Relaxed structures: Fm-3m HoS(100) on P4/nmm WO3(001)

2 cells of HoS(100) on 1 of WO3(001), with [010] along [100]; the film is strained by −2.8% and −2.8% in the plane and +0.6% along its normal. The learned potential PET-MAD placed the film on the substrate, for up to three pairs of terminations. DFT then relaxed up to 6 Å on each side of the interface, with the rest of the substrate held and the rest of the film rigid, and the same atoms of each slab alone.

The interface (10 Ho, 36 O, 10 S and 12 W atoms), relaxed in r2SCAN+rVV10:
68
Lattice="5.3025 0 0 0 5.3025 0 0 0 50.4" pbc="T T F"
O 0 2.65 6.795
W 0.006 2.653 8.48
O 1.346 4.006 8.745
O 3.942 3.998 8.745
O 1.351 1.299 8.755
O 3.949 1.298 8.757
W 2.656 0.001 9.171
O 5.3 2.655 10.803
O 2.653 5.3 10.889
W 0 2.651 12.558
O 1.326 1.326 12.814
O 3.977 1.326 12.814
O 1.326 3.977 12.814
O 3.977 3.977 12.814
W 2.651 0 13.071
O 0 2.651 14.725
O 2.651 0 14.824
W 0 2.651 16.478
O 1.326 1.326 16.735
O 3.977 1.326 16.735
O 1.326 3.977 16.735
O 3.977 3.977 16.735
W 2.651 0 16.991
O 0 2.651 18.645
O 2.651 0 18.744
W 0 2.651 20.398
O 1.326 1.326 20.655
O 3.977 1.326 20.655
O 1.326 3.977 20.655
O 3.977 3.977 20.655
W 2.651 0 20.911
O 0 2.651 22.566
O 2.651 0 22.664
W 0 2.651 24.319
O 1.326 1.326 24.575
O 3.977 1.326 24.575
O 1.326 3.977 24.575
O 3.977 3.977 24.575
W 2.641 5.292 24.732
O 0.163 2.812 26.486
O 2.574 5.225 26.634
W 0.005 2.654 28.187
O 4.02 1.357 28.353
W 2.686 0.032 28.529
O 1.309 1.353 28.573
O 3.998 3.949 28.571
O 1.26 3.916 29.117
O 2.913 0.256 30.426
Ho 1.452 4.098 31.256
Ho 3.755 1.096 32.248
S 1.088 1.366 32.29
S 4.024 3.732 32.289
Ho 1.171 1.198 35.023
S 3.827 1.168 35.019
S 1.202 3.845 35
Ho 3.857 3.814 35.022
S 1.199 1.191 37.788
Ho 3.85 1.191 37.788
Ho 1.199 3.842 37.788
S 3.85 3.842 37.788
S 3.849 1.19 40.502
S 1.198 3.841 40.502
Ho 1.198 1.189 40.608
Ho 3.849 3.84 40.608
Ho 3.848 1.19 43.151
Ho 1.197 3.842 43.151
S 1.196 1.19 43.53
S 3.847 3.841 43.53

The strained slab of Fm-3m HoS(100) alone (10 Ho and 10 S atoms), relaxed in r2SCAN+rVV10:
20
Lattice="5.3025 0 0 0 5.3025 0 0 0 25.6" pbc="T T F"
S 1.233 1.223 7.08
S 3.884 3.874 7.08
Ho 3.884 1.223 7.497
Ho 1.233 3.874 7.497
Ho 1.233 1.222 9.953
Ho 3.884 3.873 9.953
S 3.884 1.222 10.131
S 1.233 3.873 10.131
S 1.232 1.222 12.804
Ho 3.884 1.222 12.804
Ho 1.232 3.874 12.804
S 3.884 3.874 12.804
S 3.882 1.221 15.519
S 1.231 3.872 15.519
Ho 1.232 1.22 15.625
Ho 3.883 3.872 15.625
Ho 3.881 1.222 18.167
Ho 1.23 3.873 18.167
S 1.23 1.222 18.546
S 3.881 3.873 18.546
